Relaxed structures: Mg2Ga2S2Se3

In Mg2Ga2S2Se3, every S atom was replaced by O or Te. Each began in the structure of Mg2Ga2S2Se3, and the atoms and the lattice relaxed within its symmetry.

Mg2Ga2S2Se3 (P-3m1), relaxed in r2SCAN+D3(BJ) (VASP):
{"group": "P-3m1", "cell": {"a": 3.811, "c": 15.629}, "sites": [["Ga", "2d", "1/3", "2/3", 0.6762], ["Mg", "2d", "1/3", "2/3", 0.1022], ["S", "2d", "1/3", "2/3", 0.816], ["Se", "1a", 0, 0, 0], ["Se", "2d", "1/3", "2/3", 0.3945]]}

Mg2Ga2S2Se3 (P-3m1), relaxed in rev-vdW-DF2 (VASP):
{"group": "P-3m1", "cell": {"a": 3.846, "c": 15.684}, "sites": [["Ga", "2d", "1/3", "2/3", 0.6754], ["Mg", "2d", "1/3", "2/3", 0.1029], ["S", "2d", "1/3", "2/3", 0.8161], ["Se", "1a", 0, 0, 0], ["Se", "2d", "1/3", "2/3", 0.3967]]}

Mg2Ga2S2Se3 (P-3m1), relaxed in PBEsol+D3(BJ) (GPAW):
{"group": "P-3m1", "cell": {"a": 3.784, "c": 15.31}, "sites": [["Ga", "2d", "1/3", "2/3", 0.6706], ["Mg", "2d", "1/3", "2/3", 0.1035], ["S", "2d", "1/3", "2/3", 0.8145], ["Se", "1a", 0, 0, 0], ["Se", "2d", "1/3", "2/3", 0.4032]]}

Mg2Ga2S2Se3 (P-3m1), relaxed in optPBE-vdW (VASP):
{"group": "P-3m1", "cell": {"a": 3.882, "c": 15.924}, "sites": [["Ga", "2d", "1/3", "2/3", 0.6783], ["Mg", "2d", "1/3", "2/3", 0.102], ["S", "2d", "1/3", "2/3", 0.818], ["Se", "1a", 0, 0, 0], ["Se", "2d", "1/3", "2/3", 0.3931]]}

Mg2Ga2S2Se3 (P-3m1), relaxed in r2SCAN+rVV10 (VASP):
{"group": "P-3m1", "cell": {"a": 3.817, "c": 15.69}, "sites": [["Ga", "2d", "1/3", "2/3", 0.6766], ["Mg", "2d", "1/3", "2/3", 0.1022], ["S", "2d", "1/3", "2/3", 0.816], ["Se", "1a", 0, 0, 0], ["Se", "2d", "1/3", "2/3", 0.394]]}

Mg2Ga2S2Se3 (P-3m1), relaxed in HSE06+D3(BJ) (VASP):
{"group": "P-3m1", "cell": {"a": 3.766, "c": 15.3}, "sites": [["Ga", "2d", "1/3", "2/3", 0.6723], ["Mg", "2d", "1/3", "2/3", 0.103], ["S", "2d", "1/3", "2/3", 0.8141], ["Se", "1a", 0, 0, 0], ["Se", "2d", "1/3", "2/3", 0.4001]]}

Mg2Ga2S2Se3 (P-3m1), relaxed in LDA (SIESTA):
{"group": "P-3m1", "cell": {"a": 3.81, "c": 15.431}, "sites": [["Ga", "2d", "1/3", "2/3", 0.6727], ["Mg", "2d", "1/3", "2/3", 0.1039], ["S", "2d", "1/3", "2/3", 0.815], ["Se", "1a", 0, 0, 0], ["Se", "2d", "1/3", "2/3", 0.4002]]}

Mg2Ga2O2Se3 (P-3m1), relaxed in rev-vdW-DF2 (VASP):
{"group": "P-3m1", "cell": {"a": 3.656, "c": 14.499}, "sites": [["Ga", "2d", "1/3", "2/3", 0.697], ["Mg", "2d", "1/3", "2/3", 0.1131], ["O", "2d", "1/3", "2/3", 0.8217], ["Se", "1a", 0, 0, 0], ["Se", "2d", "1/3", "2/3", 0.3866]]}

Mg2Ga2O2Se3 (P-3m1), relaxed in PBEsol+D3(BJ) (GPAW):
{"group": "P-3m1", "cell": {"a": 3.6, "c": 14.196}, "sites": [["Ga", "2d", "1/3", "2/3", 0.6919], ["Mg", "2d", "1/3", "2/3", 0.1148], ["O", "2d", "1/3", "2/3", 0.8212], ["Se", "1a", 0, 0, 0], ["Se", "2d", "1/3", "2/3", 0.3944]]}

Mg2Ga2O2Se3 (P-3m1), relaxed in optPBE-vdW (VASP):
{"group": "P-3m1", "cell": {"a": 3.69, "c": 14.707}, "sites": [["Ga", "2d", "1/3", "2/3", 0.6996], ["Mg", "2d", "1/3", "2/3", 0.1113], ["O", "2d", "1/3", "2/3", 0.8232], ["Se", "1a", 0, 0, 0], ["Se", "2d", "1/3", "2/3", 0.3831]]}

Mg2Ga2O2Se3 (P-3m1), relaxed in HSE06+D3(BJ) (VASP):
{"group": "P-3m1", "cell": {"a": 3.596, "c": 14.169}, "sites": [["Ga", "2d", "1/3", "2/3", 0.6944], ["Mg", "2d", "1/3", "2/3", 0.1131], ["O", "2d", "1/3", "2/3", 0.8198], ["Se", "1a", 0, 0, 0], ["Se", "2d", "1/3", "2/3", 0.3896]]}

Mg2Ga2Te2Se3 (P-3m1), relaxed in rev-vdW-DF2 (VASP):
{"group": "P-3m1", "cell": {"a": 4.027, "c": 16.655}, "sites": [["Ga", "2d", "1/3", "2/3", 0.6577], ["Mg", "2d", "1/3", "2/3", 0.0937], ["Se", "1a", 0, 0, 0], ["Se", "2d", "1/3", "2/3", 0.4057], ["Te", "2d", "1/3", "2/3", 0.8106]]}

Mg2Ga2Te2Se3 (P-3m1), relaxed in PBEsol+D3(BJ) (GPAW):
{"group": "P-3m1", "cell": {"a": 3.943, "c": 16.194}, "sites": [["Ga", "2d", "1/3", "2/3", 0.6535], ["Mg", "2d", "1/3", "2/3", 0.0941], ["Se", "1a", 0, 0, 0], ["Se", "2d", "1/3", "2/3", 0.4116], ["Te", "2d", "1/3", "2/3", 0.808]]}

Mg2Ga2Te2Se3 (P-3m1), relaxed in optPBE-vdW (VASP):
{"group": "P-3m1", "cell": {"a": 4.07, "c": 16.929}, "sites": [["Ga", "2d", "1/3", "2/3", 0.6608], ["Mg", "2d", "1/3", "2/3", 0.0931], ["Se", "1a", 0, 0, 0], ["Se", "2d", "1/3", "2/3", 0.4017], ["Te", "2d", "1/3", "2/3", 0.8127]]}

Mg2Ga2Te2Se3 (P-3m1), relaxed in r2SCAN+rVV10 (VASP):
{"group": "P-3m1", "cell": {"a": 3.993, "c": 16.644}, "sites": [["Ga", "2d", "1/3", "2/3", 0.6591], ["Mg", "2d", "1/3", "2/3", 0.0935], ["Se", "1a", 0, 0, 0], ["Se", "2d", "1/3", "2/3", 0.4031], ["Te", "2d", "1/3", "2/3", 0.8102]]}

Mg2Ga2Te2Se3 (P-3m1), relaxed in LDA (SIESTA):
{"group": "P-3m1", "cell": {"a": 3.987, "c": 16.35}, "sites": [["Ga", "2d", "1/3", "2/3", 0.6547], ["Mg", "2d", "1/3", "2/3", 0.0949], ["Se", "1a", 0, 0, 0], ["Se", "2d", "1/3", "2/3", 0.4096], ["Te", "2d", "1/3", "2/3", 0.8088]]}
